Relaxed surfaces of Mo2O3 (Ia-3)

Miller indices refer to the conventional cell with roughly a = 9.9 Å. A slab's termination, or an adsorbate's site, needn't be the most stable one. Unless it was free, the lattice is the bulk crystal's, which may come from another functional.

A (111) slab with CO added as an adsorbate (1 C, 48 Mo and 73 O atoms, net moment 2 μB), relaxed in r2SCAN+U with the first 40 atoms held:
122
Lattice="14.0335 0 0 -7.0111 12.2957 0 0 0 22.4604" pbc="T T F"
O 12.413 0.919 6.22
O 6.944 10.174 6.211
O 1.704 0.872 6.306
O -1.85 7.237 6.525
O 0.233 9.959 6.508
O 8.9 0.765 6.577
O 1.565 6.867 6.58
O 8.825 7.198 6.594
O -3.726 9.825 6.619
O 3.437 10.424 6.578
O 0.393 3.865 6.738
O 3.178 3.933 6.728
Mo -0.262 5.886 6.896
Mo 1.999 9.001 6.937
Mo -1.722 9.306 6.908
Mo 0.005 12.078 6.877
Mo 10.515 6.115 7.119
Mo 5.221 9.441 7.145
Mo -3.782 11.859 7.126
Mo 7 12.112 7.05
Mo 10.773 0.062 7.236
Mo -1.414 2.761 7.153
Mo 3.322 5.988 7.168
Mo 8.46 9.18 7.249
Mo 1.78 2.565 7.254
Mo 8.716 2.502 7.439
Mo 4.91 3.112 7.433
Mo 7.36 6.152 7.446
O 6.654 1.885 7.577
O -1.98 4.713 7.569
O 8.913 4.683 7.622
O 5.406 5.203 7.576
O 3.821 7.992 7.686
O -1.882 11.35 7.699
O 3.609 1.486 7.896
O 10.777 2.159 7.905
O 6.654 8.101 7.896
O 0.037 1.681 8.139
O 5.393 11.25 8.116
O -5.433 11.139 8.159
O 0.054 6.058 8.904
O -1.623 8.88 8.925
O 1.547 8.927 8.942
O 3.221 5.68 9.206
O -3.517 6.275 9.185
O 1.935 3.044 9.318
O 0.315 11.929 9.398
O 8.569 2.682 9.517
O 5.184 3.096 9.466
O 7.285 5.827 9.503
O 8.968 8.689 9.481
O 3.166 12.031 9.468
Mo -1.744 5.115 9.693
Mo 6.752 1.614 9.758
Mo 9.082 4.736 9.771
Mo 5.252 5.196 9.754
Mo 3.204 7.768 9.757
Mo -1.472 10.893 9.757
Mo 3.516 1.784 9.988
Mo 10.543 1.764 9.989
Mo -0.016 7.926 9.979
Mo 7.023 7.938 9.983
Mo 0.259 1.938 10.222
Mo 1.473 4.967 10.183
Mo -3.206 8.092 10.209
Mo -5.236 10.677 10.209
Mo 4.967 11.164 10.178
Mo 1.736 10.731 10.262
O 1.856 0.478 10.509
O 12.461 0.938 10.479
O 5.077 7.177 10.486
O 6.77 10.043 10.454
O 10.834 3.821 10.58
O -0.317 3.936 10.551
O 5.104 0.517 10.654
O 3.525 9.59 10.755
O -3.201 10.174 10.766
O -1.574 6.891 11.013
O 1.587 6.98 11.021
O -0.09 9.79 11.057
O 7.047 1.862 11.827
O 8.666 4.638 11.812
O 5.448 4.716 11.805
O 10.315 1.401 12.054
O 3.448 2.08 12.077
O 7.412 7.755 12.064
O 1.958 4.526 12.226
O -3.79 7.89 12.305
O 5.144 11.145 12.318
O 1.993 11.159 12.347
O 0.384 1.705 12.381
O -5.379 10.673 12.389
Mo 2.109 0.48 12.549
Mo 6.703 9.714 12.516
Mo 10.362 3.516 12.639
Mo 5.281 0.993 12.714
Mo 12.352 0.951 12.736
Mo 5.598 6.684 12.714
Mo 8.521 0.815 12.813
Mo 8.861 6.428 12.796
Mo 3.54 9.756 12.823
Mo -3.305 9.902 12.807
Mo 7.069 3.766 12.866
Mo 3.824 3.982 12.871
Mo 0.054 3.812 13.015
Mo 1.809 6.563 13.033
Mo -1.929 6.912 13.031
Mo 0.293 9.998 13.06
O 12.135 2.989 13.183
O -3.146 11.945 13.242
O 10.674 5.403 13.272
O 5.224 8.66 13.343
O -0.339 12.015 13.267
O -0.168 5.94 13.389
O 3.777 6.017 13.418
O 1.878 8.632 13.413
O -1.533 9.017 13.396
O 8.807 2.777 13.62
O 5.383 2.689 13.658
O 7.134 5.681 13.722
C 12.26 0.543 14.688
O 12.203 0.229 15.802

A (111) slab with CO added as an adsorbate (1 C, 48 Mo and 73 O atoms), relaxed in r2SCAN+U with the first 40 atoms held:
122
Lattice="14.0335 0 0 -7.0111 12.2957 0 0 0 22.4604" pbc="T T F"
O 12.413 0.919 6.22
O 6.944 10.174 6.211
O 1.704 0.872 6.306
O -1.85 7.237 6.525
O 0.233 9.959 6.508
O 8.9 0.765 6.577
O 1.565 6.867 6.58
O 8.825 7.198 6.594
O -3.726 9.825 6.619
O 3.437 10.424 6.578
O 0.393 3.865 6.738
O 3.178 3.933 6.728
Mo -0.262 5.886 6.896
Mo 1.999 9.001 6.937
Mo -1.722 9.306 6.908
Mo 0.005 12.078 6.877
Mo 10.515 6.115 7.119
Mo 5.221 9.441 7.145
Mo -3.782 11.859 7.126
Mo 7 12.112 7.05
Mo 10.773 0.062 7.236
Mo -1.414 2.761 7.153
Mo 3.322 5.988 7.168
Mo 8.46 9.18 7.249
Mo 1.78 2.565 7.254
Mo 8.716 2.502 7.439
Mo 4.91 3.112 7.433
Mo 7.36 6.152 7.446
O 6.654 1.885 7.577
O -1.98 4.713 7.569
O 8.913 4.683 7.622
O 5.406 5.203 7.576
O 3.821 7.992 7.686
O -1.882 11.35 7.699
O 3.609 1.486 7.896
O 10.777 2.159 7.905
O 6.654 8.101 7.896
O 0.037 1.681 8.139
O 5.393 11.25 8.116
O -5.433 11.139 8.159
O 0.1 6.066 8.898
O -1.622 8.877 8.925
O 1.556 8.951 8.943
O 3.218 5.687 9.206
O -3.508 6.273 9.181
O 1.927 3.052 9.314
O 0.293 11.927 9.397
O 8.566 2.681 9.523
O 5.173 3.098 9.467
O 7.284 5.832 9.508
O 8.975 8.689 9.483
O 3.156 12.034 9.473
Mo -1.723 5.114 9.671
Mo 6.738 1.616 9.76
Mo 9.096 4.739 9.79
Mo 5.25 5.201 9.757
Mo 3.202 7.776 9.757
Mo -1.502 10.887 9.761
Mo 3.505 1.787 9.979
Mo 10.522 1.786 9.981
Mo -0.003 7.932 9.973
Mo 7.022 7.941 9.98
Mo 0.27 1.952 10.199
Mo 1.478 4.972 10.202
Mo -3.197 8.086 10.216
Mo -5.213 10.663 10.211
Mo 4.942 11.129 10.169
Mo 1.72 10.752 10.28
O 12.478 0.89 10.439
O 1.837 0.473 10.49
O 10.878 3.833 10.488
O 5.074 7.186 10.481
O 6.773 10.056 10.453
O 5.078 0.52 10.646
O -0.307 3.934 10.565
O 3.508 9.594 10.771
O -3.176 10.146 10.837
O -1.55 6.908 11.01
O 1.603 6.984 11.031
O -0.095 9.796 11.041
O 6.97 1.886 11.825
O 8.638 4.61 11.848
O 5.432 4.725 11.804
O 10.269 1.413 12.058
O 3.401 2.083 12.064
O 7.379 7.764 12.065
O 1.886 4.515 12.258
O -3.838 7.884 12.291
O 5.119 11.184 12.336
O 0.358 1.687 12.382
O -5.415 10.662 12.398
O 1.98 11.157 12.382
Mo 2.1 0.465 12.521
Mo 12.33 1.07 12.521
Mo 6.665 9.712 12.511
Mo 5.23 0.996 12.706
Mo 10.272 3.508 12.73
Mo 5.571 6.685 12.71
Mo 8.426 0.808 12.807
Mo 3.783 4.003 12.838
Mo 8.809 6.419 12.817
Mo 3.51 9.754 12.835
Mo 7.031 3.749 12.913
Mo -3.422 9.855 12.922
Mo 1.724 6.559 13.046
Mo -1.999 6.865 13.013
Mo 0.252 9.976 13.043
Mo -0.002 3.789 13.083
O -3.19 11.927 13.227
O -0.396 12 13.226
O 3.726 6.037 13.347
O -1.553 8.972 13.328
O 12.147 2.807 13.384
O 10.587 5.444 13.39
O -0.233 5.906 13.442
O 1.846 8.628 13.42
O 5.202 8.666 13.359
O 5.305 2.688 13.656
O 8.631 2.651 13.742
O 7.088 5.692 13.751
C -3.827 9.571 15.011
O -4.004 9.458 16.124

A (111) slab with CO added as an adsorbate (1 C, 48 Mo and 73 O atoms, net moment 2 μB), relaxed in r2SCAN+U with the first 40 atoms held:
122
Lattice="14.0335 0 0 -7.0111 12.2957 0 0 0 22.4604" pbc="T T F"
O 12.413 0.919 6.22
O 6.944 10.174 6.211
O 1.704 0.872 6.306
O -1.85 7.237 6.525
O 0.233 9.959 6.508
O 8.9 0.765 6.577
O 1.565 6.867 6.58
O 8.825 7.198 6.594
O -3.726 9.825 6.619
O 3.437 10.424 6.578
O 0.393 3.865 6.738
O 3.178 3.933 6.728
Mo -0.262 5.886 6.896
Mo 1.999 9.001 6.937
Mo -1.722 9.306 6.908
Mo 0.005 12.078 6.877
Mo 10.515 6.115 7.119
Mo 5.221 9.441 7.145
Mo -3.782 11.859 7.126
Mo 7 12.112 7.05
Mo 10.773 0.062 7.236
Mo -1.414 2.761 7.153
Mo 3.322 5.988 7.168
Mo 8.46 9.18 7.249
Mo 1.78 2.565 7.254
Mo 8.716 2.502 7.439
Mo 4.91 3.112 7.433
Mo 7.36 6.152 7.446
O 6.654 1.885 7.577
O -1.98 4.713 7.569
O 8.913 4.683 7.622
O 5.406 5.203 7.576
O 3.821 7.992 7.686
O -1.882 11.35 7.699
O 3.609 1.486 7.896
O 10.777 2.159 7.905
O 6.654 8.101 7.896
O 0.037 1.681 8.139
O 5.393 11.25 8.116
O -5.433 11.139 8.159
O 0.075 6.078 8.894
O -1.623 8.886 8.92
O 1.56 8.962 8.945
O 3.22 5.694 9.202
O -3.484 6.255 9.184
O 1.918 3.064 9.314
O 0.31 11.928 9.394
O 8.573 2.677 9.523
O 5.176 3.093 9.467
O 7.28 5.817 9.509
O 8.959 8.675 9.479
O 3.162 12.031 9.479
Mo -1.708 5.101 9.695
Mo 6.744 1.615 9.758
Mo 9.094 4.733 9.788
Mo 5.244 5.19 9.771
Mo 3.202 7.783 9.758
Mo -1.482 10.896 9.754
Mo 3.509 1.789 9.983
Mo 10.529 1.779 9.981
Mo -0.007 7.947 9.968
Mo 7.012 7.923 9.983
Mo 0.279 1.964 10.207
Mo 1.479 5 10.168
Mo -3.205 8.081 10.197
Mo -5.245 10.661 10.202
Mo 4.948 11.126 10.175
Mo 1.728 10.756 10.297
O 12.491 0.889 10.43
O 1.836 0.477 10.476
O 10.883 3.829 10.483
O 5.065 7.175 10.494
O 6.756 10.031 10.453
O 5.085 0.518 10.636
O -0.293 3.964 10.738
O 3.514 9.595 10.778
O -3.215 10.168 10.752
O -1.556 6.911 10.99
O 1.586 7.009 11.019
O -0.098 9.801 11.057
O 6.984 1.874 11.821
O 8.634 4.609 11.843
O 5.381 4.7 11.829
O 10.295 1.401 12.06
O 3.43 2.064 12.074
O 1.996 4.551 12.138
O 7.366 7.734 12.066
O -3.809 7.848 12.277
O 5.149 11.183 12.34
O 0.401 1.696 12.366
O -5.393 10.643 12.38
O 2 11.146 12.395
Mo 2.124 0.44 12.514
Mo 12.367 1.086 12.507
Mo 6.684 9.696 12.514
Mo 5.251 0.981 12.713
Mo 10.292 3.507 12.695
Mo 5.556 6.663 12.738
Mo 8.443 0.802 12.803
Mo 8.81 6.41 12.823
Mo 3.543 9.756 12.844
Mo -3.305 9.853 12.788
Mo 7.03 3.735 12.915
Mo 3.774 3.952 12.932
Mo 0.126 3.806 13.012
Mo 1.837 6.547 13.021
Mo -1.98 6.833 12.993
Mo 0.288 9.959 13.06
O 12.212 2.869 13.248
O -3.164 11.906 13.224
O -0.371 11.976 13.214
O -0.167 5.872 13.265
O 10.605 5.436 13.375
O 1.89 8.619 13.429
O 5.218 8.654 13.372
O -1.542 8.966 13.358
O 3.752 5.991 13.516
O 5.343 2.642 13.7
O 8.647 2.65 13.724
O 7.083 5.67 13.753
C 0.626 3.522 14.915
O 0.868 3.322 16.029

A (111) slab with CO added as an adsorbate (1 C, 48 Mo and 73 O atoms), relaxed in r2SCAN+U with the first 40 atoms held:
122
Lattice="14.0335 0 0 -7.0111 12.2957 0 0 0 22.4604" pbc="T T F"
O 12.413 0.919 6.22
O 6.944 10.174 6.211
O 1.704 0.872 6.306
O -1.85 7.237 6.525
O 0.233 9.959 6.508
O 8.9 0.765 6.577
O 1.565 6.867 6.58
O 8.825 7.198 6.594
O -3.726 9.825 6.619
O 3.437 10.424 6.578
O 0.393 3.865 6.738
O 3.178 3.933 6.728
Mo -0.262 5.886 6.896
Mo 1.999 9.001 6.937
Mo -1.722 9.306 6.908
Mo 0.005 12.078 6.877
Mo 10.515 6.115 7.119
Mo 5.221 9.441 7.145
Mo -3.782 11.859 7.126
Mo 7 12.112 7.05
Mo 10.773 0.062 7.236
Mo -1.414 2.761 7.153
Mo 3.322 5.988 7.168
Mo 8.46 9.18 7.249
Mo 1.78 2.565 7.254
Mo 8.716 2.502 7.439
Mo 4.91 3.112 7.433
Mo 7.36 6.152 7.446
O 6.654 1.885 7.577
O -1.98 4.713 7.569
O 8.913 4.683 7.622
O 5.406 5.203 7.576
O 3.821 7.992 7.686
O -1.882 11.35 7.699
O 3.609 1.486 7.896
O 10.777 2.159 7.905
O 6.654 8.101 7.896
O 0.037 1.681 8.139
O 5.393 11.25 8.116
O -5.433 11.139 8.159
O 0.101 6.072 8.897
O -1.604 8.887 8.923
O 1.566 8.965 8.951
O 3.222 5.691 9.205
O -3.503 6.277 9.182
O 1.929 3.049 9.316
O 0.321 11.931 9.408
O 8.573 2.682 9.522
O 5.177 3.095 9.466
O 7.288 5.827 9.507
O 8.969 8.688 9.476
O 3.153 12.025 9.482
Mo -1.719 5.117 9.671
Mo 6.747 1.62 9.761
Mo 9.1 4.739 9.788
Mo 5.252 5.199 9.753
Mo 3.214 7.788 9.765
Mo -1.47 10.898 9.757
Mo 3.511 1.787 9.981
Mo 10.526 1.781 9.981
Mo 0.005 7.936 9.977
Mo 7.022 7.935 9.978
Mo 0.272 1.948 10.2
Mo 1.483 4.973 10.197
Mo -3.197 8.095 10.2
Mo -5.241 10.671 10.203
Mo 4.922 11.107 10.173
Mo 1.734 10.732 10.304
O 12.478 0.875 10.436
O 1.843 0.477 10.495
O 10.885 3.831 10.484
O 5.082 7.178 10.475
O 6.755 10.047 10.451
O -0.304 3.934 10.561
O 5.091 0.523 10.65
O 3.504 9.566 10.842
O -3.211 10.183 10.754
O -1.551 6.916 11.01
O 1.606 6.981 11.023
O -0.1 9.797 11.061
O 6.98 1.905 11.826
O 8.648 4.628 11.846
O 5.44 4.734 11.802
O 10.274 1.424 12.061
O 3.41 2.092 12.066
O 7.391 7.777 12.065
O 1.898 4.525 12.255
O -3.812 7.884 12.275
O 5.126 11.201 12.345
O 0.368 1.695 12.383
O -5.395 10.672 12.384
O 1.982 11.191 12.4
Mo 2.11 0.467 12.529
Mo 12.339 1.087 12.516
Mo 6.684 9.724 12.504
Mo 5.239 1.018 12.712
Mo 10.282 3.522 12.723
Mo 5.58 6.694 12.701
Mo 8.43 0.836 12.822
Mo 3.792 4.013 12.838
Mo 8.823 6.437 12.817
Mo -3.315 9.887 12.792
Mo 7.04 3.769 12.914
Mo 1.744 6.573 13.034
Mo -1.986 6.876 13.019
Mo 3.522 9.866 12.961
Mo 0.009 3.804 13.079
Mo 0.261 10.001 13.062
O -3.169 11.943 13.235
O -0.385 12.028 13.247
O 5.189 8.672 13.288
O 12.157 2.822 13.378
O 10.606 5.456 13.381
O -0.216 5.923 13.437
O 3.74 6.049 13.35
O 1.828 8.65 13.367
O -1.558 9.011 13.379
O 5.315 2.71 13.661
O 7.093 5.709 13.748
O 8.64 2.677 13.751
C 3.594 10.341 15.042
O 3.664 10.549 16.154

A (111) slab (48 Mo and 72 O atoms), relaxed in r2SCAN+U with the first 40 atoms held:
120
Lattice="14.0335 0 0 -7.0111 12.2957 0 0 0 22.4604" pbc="T T F"
O 12.413 0.919 6.22
O 6.944 10.174 6.211
O 1.704 0.872 6.306
O -1.85 7.237 6.525
O 0.233 9.959 6.508
O 8.9 0.765 6.577
O 1.565 6.867 6.58
O 8.825 7.198 6.594
O -3.726 9.825 6.619
O 3.437 10.424 6.578
O 0.393 3.865 6.738
O 3.178 3.933 6.728
Mo -0.262 5.886 6.896
Mo 1.999 9.001 6.937
Mo -1.722 9.306 6.908
Mo 0.005 12.078 6.877
Mo 10.515 6.115 7.119
Mo 5.221 9.441 7.145
Mo -3.782 11.859 7.126
Mo 7 12.112 7.05
Mo 10.773 0.062 7.236
Mo -1.414 2.761 7.153
Mo 3.322 5.988 7.168
Mo 8.46 9.18 7.249
Mo 1.78 2.565 7.254
Mo 8.716 2.502 7.439
Mo 4.91 3.112 7.433
Mo 7.36 6.152 7.446
O 6.654 1.885 7.577
O -1.98 4.713 7.569
O 8.913 4.683 7.622
O 5.406 5.203 7.576
O 3.821 7.992 7.686
O -1.882 11.35 7.699
O 3.609 1.486 7.896
O 10.777 2.159 7.905
O 6.654 8.101 7.896
O 0.037 1.681 8.139
O 5.393 11.25 8.116
O -5.433 11.139 8.159
O 0.104 6.068 8.899
O -1.604 8.881 8.924
O 1.558 8.952 8.946
O 3.219 5.687 9.205
O -3.502 6.274 9.182
O 1.93 3.05 9.316
O 0.311 11.932 9.396
O 8.571 2.682 9.522
O 5.175 3.095 9.467
O 7.285 5.825 9.507
O 8.967 8.682 9.478
O 3.156 12.032 9.477
Mo -1.718 5.115 9.672
Mo 6.743 1.62 9.76
Mo 9.099 4.738 9.79
Mo 5.251 5.198 9.757
Mo 3.205 7.775 9.758
Mo -1.476 10.894 9.756
Mo 3.509 1.784 9.981
Mo 10.526 1.784 9.981
Mo 0.003 7.932 9.98
Mo 7.02 7.932 9.981
Mo 0.275 1.949 10.203
Mo 1.483 4.97 10.205
Mo -3.198 8.089 10.202
Mo -5.244 10.666 10.204
Mo 4.941 11.126 10.173
Mo 1.725 10.749 10.289
O 12.48 0.887 10.441
O 1.842 0.472 10.495
O 10.884 3.832 10.485
O 5.073 7.181 10.483
O 6.756 10.04 10.455
O 5.088 0.518 10.645
O -0.303 3.933 10.565
O 3.509 9.59 10.778
O -3.213 10.176 10.756
O -1.551 6.911 11.015
O 1.611 6.983 11.036
O -0.097 9.795 11.061
O 6.982 1.885 11.823
O 8.648 4.613 11.846
O 5.441 4.726 11.802
O 10.274 1.41 12.058
O 3.409 2.081 12.067
O 7.386 7.762 12.066
O 1.889 4.514 12.261
O -3.814 7.871 12.275
O 5.126 11.181 12.339
O 0.364 1.682 12.385
O -5.399 10.66 12.385
O 1.986 11.152 12.391
Mo 2.107 0.455 12.529
Mo 12.335 1.067 12.524
Mo 6.679 9.711 12.516
Mo 5.238 1.002 12.707
Mo 10.278 3.506 12.728
Mo 5.58 6.683 12.713
Mo 8.432 0.807 12.813
Mo 3.789 4.004 12.835
Mo 8.819 6.422 12.817
Mo 3.523 9.75 12.841
Mo -3.315 9.875 12.793
Mo 7.04 3.75 12.911
Mo -1.992 6.862 13.024
Mo 0.001 3.787 13.086
Mo 1.727 6.558 13.051
Mo 0.268 9.98 13.065
O -3.171 11.93 13.233
O -0.386 12 13.229
O 3.731 6.041 13.338
O 12.151 2.803 13.386
O 10.602 5.44 13.385
O 1.855 8.628 13.435
O 5.213 8.665 13.367
O -1.558 8.996 13.38
O -0.227 5.906 13.456
O 5.313 2.695 13.654
O 8.639 2.651 13.744
O 7.095 5.688 13.75

A (111) slab with H2O added as an adsorbate (2 H, 48 Mo and 73 O atoms, net moment 2 μB), relaxed in r2SCAN+U with the first 40 atoms held:
123
Lattice="14.0335 0 0 -7.0111 12.2957 0 0 0 22.4604" pbc="T T F"
O 12.413 0.919 6.22
O 6.944 10.174 6.211
O 1.704 0.872 6.306
O -1.85 7.237 6.525
O 0.233 9.959 6.508
O 8.9 0.765 6.577
O 1.565 6.867 6.58
O 8.825 7.198 6.594
O -3.726 9.825 6.619
O 3.437 10.424 6.578
O 0.393 3.865 6.738
O 3.178 3.933 6.728
Mo -0.262 5.886 6.896
Mo 1.999 9.001 6.937
Mo -1.722 9.306 6.908
Mo 0.005 12.078 6.877
Mo 10.515 6.115 7.119
Mo 5.221 9.441 7.145
Mo -3.782 11.859 7.126
Mo 7 12.112 7.05
Mo 10.773 0.062 7.236
Mo -1.414 2.761 7.153
Mo 3.322 5.988 7.168
Mo 8.46 9.18 7.249
Mo 1.78 2.565 7.254
Mo 8.716 2.502 7.439
Mo 4.91 3.112 7.433
Mo 7.36 6.152 7.446
O 6.654 1.885 7.577
O -1.98 4.713 7.569
O 8.913 4.683 7.622
O 5.406 5.203 7.576
O 3.821 7.992 7.686
O -1.882 11.35 7.699
O 3.609 1.486 7.896
O 10.777 2.159 7.905
O 6.654 8.101 7.896
O 0.037 1.681 8.139
O 5.393 11.25 8.116
O -5.433 11.139 8.159
O 0.055 6.088 8.885
O -1.618 8.878 8.913
O 1.563 8.97 8.946
O 3.222 5.703 9.202
O -3.489 6.258 9.191
O 1.919 3.074 9.309
O 0.33 11.955 9.411
O 8.58 2.683 9.53
O 5.18 3.099 9.465
O 7.277 5.813 9.514
O 8.955 8.654 9.495
O 3.168 12.047 9.487
Mo -1.726 5.108 9.684
Mo -1.493 10.898 9.74
Mo 6.746 1.62 9.77
Mo 9.091 4.744 9.794
Mo 5.241 5.181 9.793
Mo 3.205 7.793 9.762
Mo 3.52 1.798 9.991
Mo 10.532 1.79 9.977
Mo 7.014 7.924 9.984
Mo -0.01 7.954 9.955
Mo 1.475 5.022 10.122
Mo 0.301 1.949 10.19
Mo -3.201 8.109 10.242
Mo -5.214 10.655 10.204
Mo 4.955 11.133 10.176
Mo 1.724 10.761 10.292
O 12.498 0.903 10.438
O 1.849 0.479 10.461
O 10.879 3.841 10.517
O 5.062 7.178 10.513
O 6.747 10.024 10.462
O 5.09 0.527 10.647
O -3.212 10.19 10.625
O -0.308 3.965 10.732
O 3.523 9.608 10.778
O -1.541 6.864 10.983
O 1.582 7.021 11.001
O -0.088 9.791 11.074
O 6.986 1.889 11.836
O 5.32 4.68 11.855
O 8.672 4.704 11.895
O 10.308 1.451 12.071
O 3.445 2.06 12.081
O 2.062 4.586 12.058
O 7.348 7.712 12.073
O 0.422 1.695 12.342
O -3.741 7.758 12.336
O 5.166 11.223 12.346
O -5.424 10.636 12.397
O 1.999 11.179 12.387
Mo 2.154 0.43 12.506
Mo 12.394 1.117 12.499
Mo 6.671 9.701 12.515
Mo 5.239 0.971 12.729
Mo 10.278 3.498 12.704
Mo 5.488 6.655 12.724
Mo 8.44 0.821 12.82
Mo 0.244 3.797 12.845
Mo 3.55 9.784 12.841
Mo 6.999 3.761 12.915
Mo 8.745 6.482 12.936
Mo 1.948 6.557 12.993
Mo -1.716 7.017 12.997
Mo 3.717 3.892 13.096
Mo -3.443 9.81 13.058
Mo 0.302 9.977 13.073
O 12.279 2.933 13.246
O -0.05 5.878 13.273
O -3.187 11.942 13.308
O -0.351 11.992 13.254
O 1.925 8.632 13.425
O 5.199 8.657 13.372
O -1.469 8.925 13.511
O 5.363 2.621 13.743
O 8.651 2.694 13.74
O 3.76 5.957 13.666
O 10.468 5.38 13.766
O 7 5.673 13.799
O 1.858 3.387 14.26
H 10.47 5.183 14.708
H 1.81 3.468 15.214

A (111) slab with H2O added as an adsorbate (2 H, 48 Mo and 73 O atoms), relaxed in r2SCAN+U with the first 40 atoms held:
123
Lattice="14.0335 0 0 -7.0111 12.2957 0 0 0 22.4604" pbc="T T F"
O 12.413 0.919 6.22
O 6.944 10.174 6.211
O 1.704 0.872 6.306
O -1.85 7.237 6.525
O 0.233 9.959 6.508
O 8.9 0.765 6.577
O 1.565 6.867 6.58
O 8.825 7.198 6.594
O -3.726 9.825 6.619
O 3.437 10.424 6.578
O 0.393 3.865 6.738
O 3.178 3.933 6.728
Mo -0.262 5.886 6.896
Mo 1.999 9.001 6.937
Mo -1.722 9.306 6.908
Mo 0.005 12.078 6.877
Mo 10.515 6.115 7.119
Mo 5.221 9.441 7.145
Mo -3.782 11.859 7.126
Mo 7 12.112 7.05
Mo 10.773 0.062 7.236
Mo -1.414 2.761 7.153
Mo 3.322 5.988 7.168
Mo 8.46 9.18 7.249
Mo 1.78 2.565 7.254
Mo 8.716 2.502 7.439
Mo 4.91 3.112 7.433
Mo 7.36 6.152 7.446
O 6.654 1.885 7.577
O -1.98 4.713 7.569
O 8.913 4.683 7.622
O 5.406 5.203 7.576
O 3.821 7.992 7.686
O -1.882 11.35 7.699
O 3.609 1.486 7.896
O 10.777 2.159 7.905
O 6.654 8.101 7.896
O 0.037 1.681 8.139
O 5.393 11.25 8.116
O -5.433 11.139 8.159
O 0.112 6.036 8.908
O -1.604 8.876 8.921
O 1.526 8.925 8.929
O 3.224 5.646 9.204
O -3.476 6.264 9.183
O 1.909 3.056 9.321
O 0.318 11.93 9.408
O 8.574 2.685 9.524
O 5.171 3.09 9.469
O 7.287 5.821 9.504
O 8.972 8.679 9.476
O 3.155 12.058 9.468
Mo -1.715 5.127 9.697
Mo 3.209 7.782 9.727
Mo 6.747 1.614 9.758
Mo 9.094 4.738 9.785
Mo 5.252 5.196 9.761
Mo -1.461 10.891 9.758
Mo 3.504 1.789 9.978
Mo 10.524 1.787 9.984
Mo 0.003 7.923 9.979
Mo 7.01 7.933 9.984
Mo 0.275 1.939 10.199
Mo 1.514 4.982 10.211
Mo -3.196 8.094 10.193
Mo -5.256 10.66 10.203
Mo 4.93 11.111 10.172
Mo 1.76 10.733 10.302
O 1.826 0.478 10.481
O 12.482 0.911 10.467
O 10.889 3.848 10.501
O 5.077 7.171 10.472
O 6.755 10.035 10.453
O 5.081 0.523 10.638
O 3.543 9.595 10.57
O -0.296 3.952 10.736
O -3.213 10.177 10.747
O -1.552 6.887 11.017
O 1.589 6.966 11.052
O -0.095 9.785 11.053
O 6.985 1.889 11.821
O 8.635 4.635 11.844
O 5.44 4.742 11.812
O 10.278 1.411 12.064
O 3.403 2.087 12.065
O 7.374 7.755 12.068
O 1.891 4.504 12.27
O -3.826 7.861 12.263
O 0.36 1.71 12.375
O -5.395 10.663 12.383
O 1.973 11.149 12.396
O 5.135 11.206 12.355
Mo 2.114 0.448 12.515
Mo 12.329 1.047 12.522
Mo 6.661 9.711 12.534
Mo 5.247 0.996 12.696
Mo 10.253 3.512 12.7
Mo 5.574 6.705 12.749
Mo 8.426 0.789 12.81
Mo 3.81 3.997 12.834
Mo 8.791 6.431 12.836
Mo -3.32 9.869 12.781
Mo -0.065 3.824 12.854
Mo 7.037 3.752 12.915
Mo -2.042 6.852 13.009
Mo 1.763 6.577 13.064
Mo 0.285 9.939 13.064
Mo 3.53 9.863 13.128
O -3.182 11.927 13.221
O -0.397 11.993 13.203
O 12.166 2.865 13.336
O 10.577 5.437 13.433
O -0.259 5.846 13.434
O 3.728 6.029 13.388
O 5.284 8.66 13.445
O -1.572 8.961 13.362
O 1.762 8.587 13.532
O 5.314 2.694 13.653
O 8.636 2.652 13.742
O 7.081 5.684 13.771
O 0.075 3.799 15.09
H -0.142 4.754 15.113
H -0.751 3.341 15.306
